Relaxed crystal structures

CsSnCl3 (R-3c), relaxed in r2SCAN+rVV10:
{"group": "R-3c", "cell": {"a": 7.865, "c": 18.714}, "sites": [["Cs", "6a", 0, 0, 0.25], ["Sn", "6b", 0, 0, 0], ["Cl", "18e", 0.4534, 0, 0.25]]}

CsSnBr3 (R-3c), relaxed in r2SCAN+rVV10:
{"group": "R-3c", "cell": {"a": 8.211, "c": 19.598}, "sites": [["Cs", "6a", 0, 0, 0.25], ["Sn", "6b", 0, 0, 0], ["Br", "18e", 0.4534, 0, 0.25]]}

CsSnBr3 (Imma), relaxed in r2SCAN+rVV10:
{"group": "Imma", "cell": {"a": 8.062, "b": 11.447, "c": 8.27}, "sites": [["Cs", "4e", 0, 0.25, 0.5038], ["Sn", "4a", 0, 0, 0], ["Br", "4e", 0, 0.25, 0.0601], ["Br", "8g", 0.25, -0.0315, 0.25]]}

SnSe (R3m), relaxed in r2SCAN:
{"group": "R3m", "cell": {"a": 4.237, "c": 10.754}, "sites": [["Sn", "3a", 0, 0, 0], ["Se", "3a", 0, 0, 0.4744]]}
